Relaxed structures from a DFT study of an adlayer of atomic I on Al-terminated Al3Ta(110)

They can include metastable forms and reference structures, such as a clean host or a free molecule. Learned potentials proposed many of the starting structures, and made any amorphous part.

A slab (Al66ITa18), relaxed in rev-vdW-DF2 with the first 48 atoms held:
85
Lattice="10.8783 0 0 -2.7196 12.8247 0 0 0 25" pbc="T T F"
Al 1.36 2.138 6
Al 4.079 2.138 6
Al 6.799 2.138 6
Al 9.518 2.138 6
Al -1.36 6.412 6
Al 1.36 6.412 6
Al 4.079 6.412 6
Al 6.799 6.412 6
Al -1.36 10.687 6
Al 1.36 10.687 6
Al 4.079 10.687 6
Al 6.799 10.687 6
Al 0 0 7.36
Ta 2.72 0 7.36
Al 5.439 0 7.36
Ta 8.159 0 7.36
Ta 0 4.275 7.36
Al 2.72 4.275 7.36
Ta 5.439 4.275 7.36
Al 8.159 4.275 7.36
Al 0 8.55 7.36
Ta 2.72 8.55 7.36
Al 5.439 8.55 7.36
Ta 8.159 8.55 7.36
Al 1.36 2.138 8.72
Al 4.079 2.138 8.72
Al 6.799 2.138 8.72
Al 9.518 2.138 8.72
Al -1.36 6.412 8.72
Al 1.36 6.412 8.72
Al 4.079 6.412 8.72
Al 6.799 6.412 8.72
Al -1.36 10.687 8.72
Al 1.36 10.687 8.72
Al 4.079 10.687 8.72
Al 6.799 10.687 8.72
Ta 0 0 10.079
Al 2.72 0 10.079
Ta 5.439 0 10.079
Al 8.159 0 10.079
Al 0 4.275 10.079
Ta 2.72 4.275 10.079
Al 5.439 4.275 10.079
Ta 8.159 4.275 10.079
Ta 0 8.55 10.079
Al 2.72 8.55 10.079
Ta 5.439 8.55 10.079
Al 8.159 8.55 10.079
Al 1.359 2.14 11.414
Al 4.079 2.139 11.415
Al 6.8 2.135 11.411
Al 9.517 2.136 11.413
Al -1.357 6.411 11.413
Al 1.362 6.41 11.421
Al 4.077 6.41 11.42
Al 6.796 6.411 11.414
Al -1.36 10.69 11.412
Al 1.358 10.684 11.414
Al 4.081 10.683 11.414
Al 6.799 10.689 11.411
Ta 2.718 0.007 12.797
Ta 8.161 -0.001 12.789
Ta -0.003 4.28 12.781
Ta 5.443 4.279 12.78
Ta 2.719 8.533 12.757
Ta 8.161 8.555 12.789
Al 0 0.006 13.002
Al 2.721 4.307 12.975
Al 8.159 4.274 12.997
Al 0.005 8.539 13.014
Al 5.435 8.538 13.015
Al 2.72 12.823 13.009
Al 6.796 2.144 14.048
Al 9.518 2.145 14.049
Al -1.353 10.689 14.049
Al 6.791 10.686 14.049
Al 1.361 2.152 14.055
Al 4.082 2.152 14.055
Al 1.346 6.414 14.143
Al 4.095 6.414 14.143
Al 6.809 6.401 14.052
Al 9.511 6.401 14.052
Al 1.375 10.672 14.053
Al 4.068 10.669 14.052
I 2.721 6.14 16.578

A slab (Al66I2Ta18), relaxed in rev-vdW-DF2 with the first 48 atoms held:
86
Lattice="10.8783 0 0 -2.7196 12.8247 0 0 0 25" pbc="T T F"
Al 1.36 2.138 6
Al 4.079 2.138 6
Al 6.799 2.138 6
Al 9.518 2.138 6
Al -1.36 6.412 6
Al 1.36 6.412 6
Al 4.079 6.412 6
Al 6.799 6.412 6
Al -1.36 10.687 6
Al 1.36 10.687 6
Al 4.079 10.687 6
Al 6.799 10.687 6
Al 0 0 7.36
Ta 2.72 0 7.36
Al 5.439 0 7.36
Ta 8.159 0 7.36
Ta 0 4.275 7.36
Al 2.72 4.275 7.36
Ta 5.439 4.275 7.36
Al 8.159 4.275 7.36
Al 0 8.55 7.36
Ta 2.72 8.55 7.36
Al 5.439 8.55 7.36
Ta 8.159 8.55 7.36
Al 1.36 2.138 8.72
Al 4.079 2.138 8.72
Al 6.799 2.138 8.72
Al 9.518 2.138 8.72
Al -1.36 6.412 8.72
Al 1.36 6.412 8.72
Al 4.079 6.412 8.72
Al 6.799 6.412 8.72
Al -1.36 10.687 8.72
Al 1.36 10.687 8.72
Al 4.079 10.687 8.72
Al 6.799 10.687 8.72
Ta 0 0 10.079
Al 2.72 0 10.079
Ta 5.439 0 10.079
Al 8.159 0 10.079
Al 0 4.275 10.079
Ta 2.72 4.275 10.079
Al 5.439 4.275 10.079
Ta 8.159 4.275 10.079
Ta 0 8.55 10.079
Al 2.72 8.55 10.079
Ta 5.439 8.55 10.079
Al 8.159 8.55 10.079
Al 1.359 2.137 11.415
Al 4.081 2.137 11.415
Al 6.798 2.137 11.415
Al 9.52 2.137 11.415
Al -1.359 6.412 11.414
Al 1.358 6.412 11.415
Al 4.08 6.412 11.414
Al 6.797 6.412 11.415
Al -1.36 10.683 11.421
Al 1.36 10.683 11.421
Al 4.079 10.683 11.422
Al 6.799 10.683 11.421
Ta 0 4.281 12.796
Ta 5.439 4.281 12.796
Ta 2.721 8.557 12.768
Ta 8.159 8.557 12.767
Ta 0.001 12.815 12.759
Ta 5.441 12.815 12.759
Al 2.72 4.281 13.008
Al 8.159 4.281 13.008
Al 0.001 8.58 12.968
Al 5.44 8.58 12.967
Al 2.721 12.802 13.033
Al 8.16 12.803 13.033
Al 9.513 2.123 14.05
Al 1.368 2.123 14.051
Al 4.074 2.123 14.05
Al 6.807 2.123 14.05
Al -1.361 6.434 14.053
Al 1.362 6.435 14.053
Al 4.078 6.434 14.053
Al 6.802 6.435 14.053
Al -1.364 10.674 14.142
Al 1.369 10.673 14.143
Al 4.075 10.673 14.143
Al 6.808 10.674 14.143
I 0.003 10.432 16.575
I 5.443 10.436 16.575

A slab (Al66I2Ta18), relaxed in rev-vdW-DF2 with the first 48 atoms held:
86
Lattice="10.8783 0 0 -2.7196 12.8247 0 0 0 25" pbc="T T F"
Al 1.36 2.138 6
Al 4.079 2.138 6
Al 6.799 2.138 6
Al 9.518 2.138 6
Al -1.36 6.412 6
Al 1.36 6.412 6
Al 4.079 6.412 6
Al 6.799 6.412 6
Al -1.36 10.687 6
Al 1.36 10.687 6
Al 4.079 10.687 6
Al 6.799 10.687 6
Al 0 0 7.36
Ta 2.72 0 7.36
Al 5.439 0 7.36
Ta 8.159 0 7.36
Ta 0 4.275 7.36
Al 2.72 4.275 7.36
Ta 5.439 4.275 7.36
Al 8.159 4.275 7.36
Al 0 8.55 7.36
Ta 2.72 8.55 7.36
Al 5.439 8.55 7.36
Ta 8.159 8.55 7.36
Al 1.36 2.138 8.72
Al 4.079 2.138 8.72
Al 6.799 2.138 8.72
Al 9.518 2.138 8.72
Al -1.36 6.412 8.72
Al 1.36 6.412 8.72
Al 4.079 6.412 8.72
Al 6.799 6.412 8.72
Al -1.36 10.687 8.72
Al 1.36 10.687 8.72
Al 4.079 10.687 8.72
Al 6.799 10.687 8.72
Ta 0 0 10.079
Al 2.72 0 10.079
Ta 5.439 0 10.079
Al 8.159 0 10.079
Al 0 4.275 10.079
Ta 2.72 4.275 10.079
Al 5.439 4.275 10.079
Ta 8.159 4.275 10.079
Ta 0 8.55 10.079
Al 2.72 8.55 10.079
Ta 5.439 8.55 10.079
Al 8.159 8.55 10.079
Al 1.36 2.138 11.416
Al 4.081 2.14 11.414
Al 6.799 2.138 11.411
Al 9.517 2.135 11.414
Al -1.355 6.414 11.416
Al 1.361 6.406 11.423
Al 4.077 6.408 11.422
Al 6.794 6.415 11.416
Al -1.361 10.693 11.423
Al 1.355 10.686 11.416
Al 4.084 10.685 11.416
Al 6.801 10.692 11.422
Ta 2.722 0.004 12.786
Ta -0.002 4.271 12.786
Ta 5.441 4.279 12.778
Ta 2.717 8.531 12.755
Ta 8.161 8.569 12.755
Ta 5.437 12.82 12.778
Al 2.721 4.301 12.975
Al 8.158 4.276 13.002
Al 5.439 8.55 13.026
Al 0 8.55 13.028
Al 2.721 12.823 13.002
Al 8.158 12.798 12.975
Al 6.799 2.138 14.047
Al 1.36 2.137 14.058
Al 4.084 2.145 14.052
Al 9.514 2.13 14.052
Al 1.34 6.412 14.145
Al 4.1 6.416 14.145
Al 6.819 6.419 14.053
Al 9.499 6.418 14.053
Al -1.34 10.687 14.145
Al 1.38 10.682 14.053
Al 4.059 10.681 14.053
Al 6.778 10.684 14.144
I 2.721 6.134 16.568
I 8.159 10.966 16.568

A slab (Al66I2Ta18), relaxed in rev-vdW-DF2 with the first 48 atoms held:
86
Lattice="10.8783 0 0 -2.7196 12.8247 0 0 0 25" pbc="T T F"
Al 1.36 2.138 6
Al 4.079 2.138 6
Al 6.799 2.138 6
Al 9.518 2.138 6
Al -1.36 6.412 6
Al 1.36 6.412 6
Al 4.079 6.412 6
Al 6.799 6.412 6
Al -1.36 10.687 6
Al 1.36 10.687 6
Al 4.079 10.687 6
Al 6.799 10.687 6
Al 0 0 7.36
Ta 2.72 0 7.36
Al 5.439 0 7.36
Ta 8.159 0 7.36
Ta 0 4.275 7.36
Al 2.72 4.275 7.36
Ta 5.439 4.275 7.36
Al 8.159 4.275 7.36
Al 0 8.55 7.36
Ta 2.72 8.55 7.36
Al 5.439 8.55 7.36
Ta 8.159 8.55 7.36
Al 1.36 2.138 8.72
Al 4.079 2.138 8.72
Al 6.799 2.138 8.72
Al 9.518 2.138 8.72
Al -1.36 6.412 8.72
Al 1.36 6.412 8.72
Al 4.079 6.412 8.72
Al 6.799 6.412 8.72
Al -1.36 10.687 8.72
Al 1.36 10.687 8.72
Al 4.079 10.687 8.72
Al 6.799 10.687 8.72
Ta 0 0 10.079
Al 2.72 0 10.079
Ta 5.439 0 10.079
Al 8.159 0 10.079
Al 0 4.275 10.079
Ta 2.72 4.275 10.079
Al 5.439 4.275 10.079
Ta 8.159 4.275 10.079
Ta 0 8.55 10.079
Al 2.72 8.55 10.079
Ta 5.439 8.55 10.079
Al 8.159 8.55 10.079
Al 1.36 2.142 11.413
Al 4.08 2.142 11.415
Al 6.798 2.132 11.415
Al 9.519 2.132 11.414
Al -1.356 6.408 11.413
Al 1.36 6.408 11.422
Al 4.075 6.412 11.422
Al 6.796 6.412 11.416
Al -1.362 10.689 11.415
Al 1.362 10.683 11.417
Al 4.083 10.68 11.424
Al 6.797 10.686 11.42
Ta 2.714 8.539 12.744
Ta 2.72 0.015 12.796
Ta -0.003 4.277 12.78
Ta 5.441 4.288 12.787
Ta 8.165 8.559 12.778
Ta 5.44 12.808 12.759
Al 2.719 4.315 12.974
Al 8.158 4.275 13.003
Al 0.005 8.539 13.009
Al 5.436 8.57 12.976
Al 2.725 12.814 13.021
Al 8.154 12.819 13.013
Al 6.811 2.131 14.05
Al 9.503 2.129 14.049
Al 9.507 6.41 14.05
Al 1.353 2.151 14.053
Al 4.09 2.155 14.053
Al 1.341 6.422 14.142
Al 4.094 6.438 14.149
Al 6.811 6.419 14.056
Al -1.342 10.678 14.051
Al 1.366 10.66 14.054
Al 4.05 10.67 14.143
Al 6.812 10.686 14.144
I 2.711 6.181 16.571
I 5.452 10.379 16.563

A slab (Al66I2Ta18), relaxed in rev-vdW-DF2 with the first 48 atoms held:
86
Lattice="10.8783 0 0 -2.7196 12.8247 0 0 0 25" pbc="T T F"
Al 1.36 2.138 6
Al 4.079 2.138 6
Al 6.799 2.138 6
Al 9.518 2.138 6
Al -1.36 6.412 6
Al 1.36 6.412 6
Al 4.079 6.412 6
Al 6.799 6.412 6
Al -1.36 10.687 6
Al 1.36 10.687 6
Al 4.079 10.687 6
Al 6.799 10.687 6
Al 0 0 7.36
Ta 2.72 0 7.36
Al 5.439 0 7.36
Ta 8.159 0 7.36
Ta 0 4.275 7.36
Al 2.72 4.275 7.36
Ta 5.439 4.275 7.36
Al 8.159 4.275 7.36
Al 0 8.55 7.36
Ta 2.72 8.55 7.36
Al 5.439 8.55 7.36
Ta 8.159 8.55 7.36
Al 1.36 2.138 8.72
Al 4.079 2.138 8.72
Al 6.799 2.138 8.72
Al 9.518 2.138 8.72
Al -1.36 6.412 8.72
Al 1.36 6.412 8.72
Al 4.079 6.412 8.72
Al 6.799 6.412 8.72
Al -1.36 10.687 8.72
Al 1.36 10.687 8.72
Al 4.079 10.687 8.72
Al 6.799 10.687 8.72
Ta 0 0 10.079
Al 2.72 0 10.079
Ta 5.439 0 10.079
Al 8.159 0 10.079
Al 0 4.275 10.079
Ta 2.72 4.275 10.079
Al 5.439 4.275 10.079
Ta 8.159 4.275 10.079
Ta 0 8.55 10.079
Al 2.72 8.55 10.079
Ta 5.439 8.55 10.079
Al 8.159 8.55 10.079
Al 1.358 2.141 11.413
Al 4.079 2.138 11.416
Al 6.8 2.134 11.413
Al 9.518 2.138 11.413
Al -1.358 6.409 11.413
Al 1.36 6.413 11.421
Al 4.08 6.412 11.421
Al 6.797 6.408 11.414
Al -1.358 10.692 11.414
Al 1.359 10.688 11.421
Al 4.08 10.687 11.421
Al 6.797 10.691 11.413
Ta 2.72 8.55 12.728
Ta 2.715 0.005 12.787
Ta -0.003 4.28 12.78
Ta 5.445 4.27 12.787
Ta 8.159 8.55 12.787
Ta 5.444 12.819 12.78
Al 0 0.008 12.995
Al 2.721 4.306 12.978
Al 8.16 4.267 12.995
Al 5.427 8.547 13.034
Al 0.012 8.552 13.034
Al 2.72 12.794 12.978
Al 9.519 2.138 14.047
Al 9.515 6.402 14.05
Al 6.803 10.697 14.05
Al 1.362 2.146 14.053
Al 4.08 2.138 14.058
Al 6.798 2.129 14.053
Al 1.349 6.426 14.137
Al 4.093 6.421 14.139
Al 6.805 6.4 14.05
Al -1.365 10.7 14.051
Al 1.348 10.678 14.139
Al 4.091 10.674 14.137
I 2.722 6.165 16.566
I 2.719 10.936 16.566

A slab (Al66I4Ta18), relaxed in rev-vdW-DF2 with the first 48 atoms held:
88
Lattice="10.8783 0 0 -2.7196 12.8247 0 0 0 25" pbc="T T F"
Al 1.36 2.138 6
Al 4.079 2.138 6
Al 6.799 2.138 6
Al 9.518 2.138 6
Al -1.36 6.412 6
Al 1.36 6.412 6
Al 4.079 6.412 6
Al 6.799 6.412 6
Al -1.36 10.687 6
Al 1.36 10.687 6
Al 4.079 10.687 6
Al 6.799 10.687 6
Al 0 0 7.36
Ta 2.72 0 7.36
Al 5.439 0 7.36
Ta 8.159 0 7.36
Ta 0 4.275 7.36
Al 2.72 4.275 7.36
Ta 5.439 4.275 7.36
Al 8.159 4.275 7.36
Al 0 8.55 7.36
Ta 2.72 8.55 7.36
Al 5.439 8.55 7.36
Ta 8.159 8.55 7.36
Al 1.36 2.138 8.72
Al 4.079 2.138 8.72
Al 6.799 2.138 8.72
Al 9.518 2.138 8.72
Al -1.36 6.412 8.72
Al 1.36 6.412 8.72
Al 4.079 6.412 8.72
Al 6.799 6.412 8.72
Al -1.36 10.687 8.72
Al 1.36 10.687 8.72
Al 4.079 10.687 8.72
Al 6.799 10.687 8.72
Ta 0 0 10.079
Al 2.72 0 10.079
Ta 5.439 0 10.079
Al 8.159 0 10.079
Al 0 4.275 10.079
Ta 2.72 4.275 10.079
Al 5.439 4.275 10.079
Ta 8.159 4.275 10.079
Ta 0 8.55 10.079
Al 2.72 8.55 10.079
Ta 5.439 8.55 10.079
Al 8.159 8.55 10.079
Al 1.359 2.138 11.415
Al 4.079 2.137 11.415
Al 6.799 2.138 11.415
Al 9.518 2.137 11.415
Al -1.357 6.408 11.423
Al 1.356 6.408 11.423
Al 4.082 6.408 11.423
Al 6.795 6.408 11.423
Al -1.356 10.691 11.423
Al 1.356 10.692 11.423
Al 4.083 10.691 11.423
Al 6.796 10.692 11.423
Ta 2.719 8.55 12.725
Ta 8.158 8.55 12.725
Ta 2.719 0.001 12.772
Ta 8.158 0.001 12.772
Ta -0.001 4.274 12.772
Ta 5.438 4.274 12.772
Al 2.719 4.298 12.974
Al 8.158 4.298 12.974
Al 2.719 12.802 12.973
Al 8.158 12.802 12.974
Al -0.001 8.55 13.075
Al 5.438 8.55 13.075
Al 1.359 2.137 14.053
Al 4.078 2.137 14.052
Al 6.798 2.137 14.053
Al 9.518 2.138 14.052
Al -1.352 6.41 14.138
Al 1.351 6.411 14.138
Al 4.087 6.411 14.138
Al 6.79 6.412 14.137
Al -1.353 10.688 14.138
Al 1.35 10.689 14.138
Al 4.086 10.688 14.138
Al 6.789 10.689 14.138
I 2.721 6.17 16.557
I 8.16 6.169 16.555
I 2.718 10.93 16.556
I 8.155 10.93 16.556

A slab (Al66I4Ta18), relaxed in rev-vdW-DF2 with the first 48 atoms held:
88
Lattice="10.8783 0 0 -2.7196 12.8247 0 0 0 25" pbc="T T F"
Al 1.36 2.138 6
Al 4.079 2.138 6
Al 6.799 2.138 6
Al 9.518 2.138 6
Al -1.36 6.412 6
Al 1.36 6.412 6
Al 4.079 6.412 6
Al 6.799 6.412 6
Al -1.36 10.687 6
Al 1.36 10.687 6
Al 4.079 10.687 6
Al 6.799 10.687 6
Al 0 0 7.36
Ta 2.72 0 7.36
Al 5.439 0 7.36
Ta 8.159 0 7.36
Ta 0 4.275 7.36
Al 2.72 4.275 7.36
Ta 5.439 4.275 7.36
Al 8.159 4.275 7.36
Al 0 8.55 7.36
Ta 2.72 8.55 7.36
Al 5.439 8.55 7.36
Ta 8.159 8.55 7.36
Al 1.36 2.138 8.72
Al 4.079 2.138 8.72
Al 6.799 2.138 8.72
Al 9.518 2.138 8.72
Al -1.36 6.412 8.72
Al 1.36 6.412 8.72
Al 4.079 6.412 8.72
Al 6.799 6.412 8.72
Al -1.36 10.687 8.72
Al 1.36 10.687 8.72
Al 4.079 10.687 8.72
Al 6.799 10.687 8.72
Ta 0 0 10.079
Al 2.72 0 10.079
Ta 5.439 0 10.079
Al 8.159 0 10.079
Al 0 4.275 10.079
Ta 2.72 4.275 10.079
Al 5.439 4.275 10.079
Ta 8.159 4.275 10.079
Ta 0 8.55 10.079
Al 2.72 8.55 10.079
Ta 5.439 8.55 10.079
Al 8.159 8.55 10.079
Al 1.358 2.132 11.422
Al 4.08 2.131 11.422
Al 6.797 2.132 11.421
Al 9.52 2.131 11.422
Al 1.36 6.407 11.426
Al 4.079 6.407 11.426
Al 6.799 6.407 11.426
Al 9.518 6.407 11.426
Al -1.359 10.686 11.418
Al 1.358 10.687 11.417
Al 4.08 10.686 11.417
Al 6.797 10.687 11.417
Ta -0.001 4.274 12.721
Ta 5.439 4.274 12.721
Ta 2.718 0.016 12.774
Ta 8.158 0.017 12.774
Ta 2.719 8.551 12.767
Ta 8.158 8.551 12.767
Al -0.001 0.044 12.976
Al 5.439 0.044 12.976
Al 2.719 4.281 12.98
Al 8.158 4.282 12.98
Al -0.001 8.535 13.041
Al 5.438 8.535 13.041
Al 4.074 10.701 14.05
Al 1.365 2.158 14.144
Al 4.074 2.159 14.144
Al 6.804 2.158 14.144
Al 9.512 2.159 14.144
Al -1.343 6.379 14.141
Al 1.343 6.379 14.141
Al 4.096 6.379 14.14
Al 6.781 6.379 14.141
Al -1.365 10.701 14.05
Al 1.362 10.701 14.051
Al 6.802 10.701 14.051
I 0 1.987 16.566
I 5.437 1.988 16.566
I 2.72 6.097 16.552
I 8.16 6.096 16.552

A slab (Al66I4Ta18), relaxed in rev-vdW-DF2 with the first 48 atoms held:
88
Lattice="10.8783 0 0 -2.7196 12.8247 0 0 0 25" pbc="T T F"
Al 1.36 2.138 6
Al 4.079 2.138 6
Al 6.799 2.138 6
Al 9.518 2.138 6
Al -1.36 6.412 6
Al 1.36 6.412 6
Al 4.079 6.412 6
Al 6.799 6.412 6
Al -1.36 10.687 6
Al 1.36 10.687 6
Al 4.079 10.687 6
Al 6.799 10.687 6
Al 0 0 7.36
Ta 2.72 0 7.36
Al 5.439 0 7.36
Ta 8.159 0 7.36
Ta 0 4.275 7.36
Al 2.72 4.275 7.36
Ta 5.439 4.275 7.36
Al 8.159 4.275 7.36
Al 0 8.55 7.36
Ta 2.72 8.55 7.36
Al 5.439 8.55 7.36
Ta 8.159 8.55 7.36
Al 1.36 2.138 8.72
Al 4.079 2.138 8.72
Al 6.799 2.138 8.72
Al 9.518 2.138 8.72
Al -1.36 6.412 8.72
Al 1.36 6.412 8.72
Al 4.079 6.412 8.72
Al 6.799 6.412 8.72
Al -1.36 10.687 8.72
Al 1.36 10.687 8.72
Al 4.079 10.687 8.72
Al 6.799 10.687 8.72
Ta 0 0 10.079
Al 2.72 0 10.079
Ta 5.439 0 10.079
Al 8.159 0 10.079
Al 0 4.275 10.079
Ta 2.72 4.275 10.079
Al 5.439 4.275 10.079
Ta 8.159 4.275 10.079
Ta 0 8.55 10.079
Al 2.72 8.55 10.079
Ta 5.439 8.55 10.079
Al 8.159 8.55 10.079
Al 1.36 2.137 11.413
Al 4.08 2.138 11.413
Al 6.799 2.137 11.413
Al 9.519 2.138 11.413
Al -1.36 6.419 11.421
Al 1.36 6.419 11.421
Al 4.079 6.419 11.42
Al 6.799 6.419 11.421
Al -1.359 10.68 11.421
Al 1.361 10.68 11.42
Al 4.08 10.68 11.421
Al 6.8 10.68 11.421
Ta 0 4.283 12.756
Ta 5.439 4.283 12.756
Ta 2.72 8.55 12.755
Ta 8.159 8.55 12.755
Ta 0 12.817 12.756
Ta 5.44 12.817 12.757
Al 0 8.55 12.949
Al 5.439 8.549 12.949
Al 2.72 4.295 13.026
Al 8.159 4.295 13.026
Al 2.72 12.805 13.026
Al 8.159 12.806 13.026
Al 1.36 2.138 14.043
Al 4.08 2.138 14.042
Al 6.8 2.138 14.043
Al 9.519 2.137 14.043
Al 1.376 6.434 14.133
Al 4.064 6.434 14.134
Al 6.815 6.434 14.133
Al 9.503 6.434 14.135
Al -1.374 10.665 14.132
Al 1.377 10.666 14.134
Al 4.065 10.666 14.133
Al 6.816 10.666 14.134
I -0.001 6.471 16.553
I 5.438 6.47 16.553
I 0.002 10.627 16.553
I 5.441 10.629 16.553

A slab (Al66I4Ta18), relaxed in rev-vdW-DF2 with the first 48 atoms held:
88
Lattice="10.8783 0 0 -2.7196 12.8247 0 0 0 25" pbc="T T F"
Al 1.36 2.138 6
Al 4.079 2.138 6
Al 6.799 2.138 6
Al 9.518 2.138 6
Al -1.36 6.412 6
Al 1.36 6.412 6
Al 4.079 6.412 6
Al 6.799 6.412 6
Al -1.36 10.687 6
Al 1.36 10.687 6
Al 4.079 10.687 6
Al 6.799 10.687 6
Al 0 0 7.36
Ta 2.72 0 7.36
Al 5.439 0 7.36
Ta 8.159 0 7.36
Ta 0 4.275 7.36
Al 2.72 4.275 7.36
Ta 5.439 4.275 7.36
Al 8.159 4.275 7.36
Al 0 8.55 7.36
Ta 2.72 8.55 7.36
Al 5.439 8.55 7.36
Ta 8.159 8.55 7.36
Al 1.36 2.138 8.72
Al 4.079 2.138 8.72
Al 6.799 2.138 8.72
Al 9.518 2.138 8.72
Al -1.36 6.412 8.72
Al 1.36 6.412 8.72
Al 4.079 6.412 8.72
Al 6.799 6.412 8.72
Al -1.36 10.687 8.72
Al 1.36 10.687 8.72
Al 4.079 10.687 8.72
Al 6.799 10.687 8.72
Ta 0 0 10.079
Al 2.72 0 10.079
Ta 5.439 0 10.079
Al 8.159 0 10.079
Al 0 4.275 10.079
Ta 2.72 4.275 10.079
Al 5.439 4.275 10.079
Ta 8.159 4.275 10.079
Ta 0 8.55 10.079
Al 2.72 8.55 10.079
Ta 5.439 8.55 10.079
Al 8.159 8.55 10.079
Al 1.36 2.129 11.426
Al 4.078 2.127 11.424
Al 6.797 2.135 11.421
Al 9.522 2.135 11.422
Al 1.359 6.412 11.419
Al 4.081 6.409 11.417
Al 6.8 6.406 11.425
Al 9.513 6.41 11.426
Al -1.356 10.678 11.427
Al 1.357 10.685 11.422
Al 4.078 10.688 11.416
Al 6.8 10.683 11.419
Ta 5.434 4.269 12.744
Ta 0 12.815 12.726
Ta 8.158 0.025 12.771
Ta 0.004 4.281 12.751
Ta 8.152 8.545 12.753
Ta 2.724 8.569 12.782
Al 0.006 0.023 12.984
Al 5.433 0.025 12.973
Al 2.719 4.255 13.041
Al 8.157 4.292 12.99
Al -0.005 8.578 12.987
Al 5.443 8.553 13.023
Al 4.073 6.398 14.047
Al 1.38 2.115 14.14
Al 4.053 2.113 14.139
Al 6.801 2.146 14.144
Al 9.522 2.15 14.145
Al -1.335 6.421 14.148
Al 1.367 6.405 14.054
Al 6.766 6.408 14.141
Al -1.392 10.704 14.144
Al 1.373 10.714 14.145
Al 4.1 10.706 14.054
Al 6.799 10.69 14.056
I 8.15 6.119 16.546
I -0.005 1.896 16.562
I 5.446 1.891 16.558
I 0.006 10.466 16.553

A slab (Al66I6Ta18), relaxed in rev-vdW-DF2 with the first 48 atoms held:
90
Lattice="10.8783 0 0 -2.7196 12.8247 0 0 0 25" pbc="T T F"
Al 1.36 2.138 6
Al 4.079 2.138 6
Al 6.799 2.138 6
Al 9.518 2.138 6
Al -1.36 6.412 6
Al 1.36 6.412 6
Al 4.079 6.412 6
Al 6.799 6.412 6
Al -1.36 10.687 6
Al 1.36 10.687 6
Al 4.079 10.687 6
Al 6.799 10.687 6
Al 0 0 7.36
Ta 2.72 0 7.36
Al 5.439 0 7.36
Ta 8.159 0 7.36
Ta 0 4.275 7.36
Al 2.72 4.275 7.36
Ta 5.439 4.275 7.36
Al 8.159 4.275 7.36
Al 0 8.55 7.36
Ta 2.72 8.55 7.36
Al 5.439 8.55 7.36
Ta 8.159 8.55 7.36
Al 1.36 2.138 8.72
Al 4.079 2.138 8.72
Al 6.799 2.138 8.72
Al 9.518 2.138 8.72
Al -1.36 6.412 8.72
Al 1.36 6.412 8.72
Al 4.079 6.412 8.72
Al 6.799 6.412 8.72
Al -1.36 10.687 8.72
Al 1.36 10.687 8.72
Al 4.079 10.687 8.72
Al 6.799 10.687 8.72
Ta 0 0 10.079
Al 2.72 0 10.079
Ta 5.439 0 10.079
Al 8.159 0 10.079
Al 0 4.275 10.079
Ta 2.72 4.275 10.079
Al 5.439 4.275 10.079
Ta 8.159 4.275 10.079
Ta 0 8.55 10.079
Al 2.72 8.55 10.079
Ta 5.439 8.55 10.079
Al 8.159 8.55 10.079
Al 1.356 2.132 11.427
Al 4.081 2.13 11.427
Al 6.795 2.132 11.427
Al 9.52 2.13 11.427
Al 1.361 6.405 11.427
Al 4.075 6.407 11.427
Al 6.801 6.405 11.427
Al 9.515 6.407 11.427
Al -1.358 10.68 11.426
Al 1.356 10.682 11.426
Al 4.081 10.679 11.427
Al 6.795 10.681 11.428
Ta 2.717 0.008 12.732
Ta 8.156 0.008 12.733
Ta -0.002 4.283 12.733
Ta 5.436 4.283 12.733
Ta 2.717 8.558 12.733
Ta 8.156 8.558 12.733
Al -0.002 0.019 13.002
Al 5.437 0.019 13.002
Al 2.717 4.294 13.002
Al 8.157 4.294 13.002
Al -0.002 8.571 13.001
Al 5.437 8.567 13.003
Al 1.371 2.142 14.141
Al 4.063 2.142 14.139
Al 6.81 2.143 14.142
Al 9.502 2.143 14.14
Al -1.348 6.418 14.141
Al 1.343 6.418 14.139
Al 4.091 6.417 14.141
Al 6.782 6.416 14.14
Al -1.377 10.692 14.14
Al 1.371 10.692 14.142
Al 4.063 10.693 14.139
Al 6.81 10.692 14.141
I -0.003 1.911 16.552
I 5.438 1.91 16.552
I 2.719 6.185 16.552
I 8.156 6.185 16.552
I -0.003 10.46 16.551
I 5.438 10.46 16.553
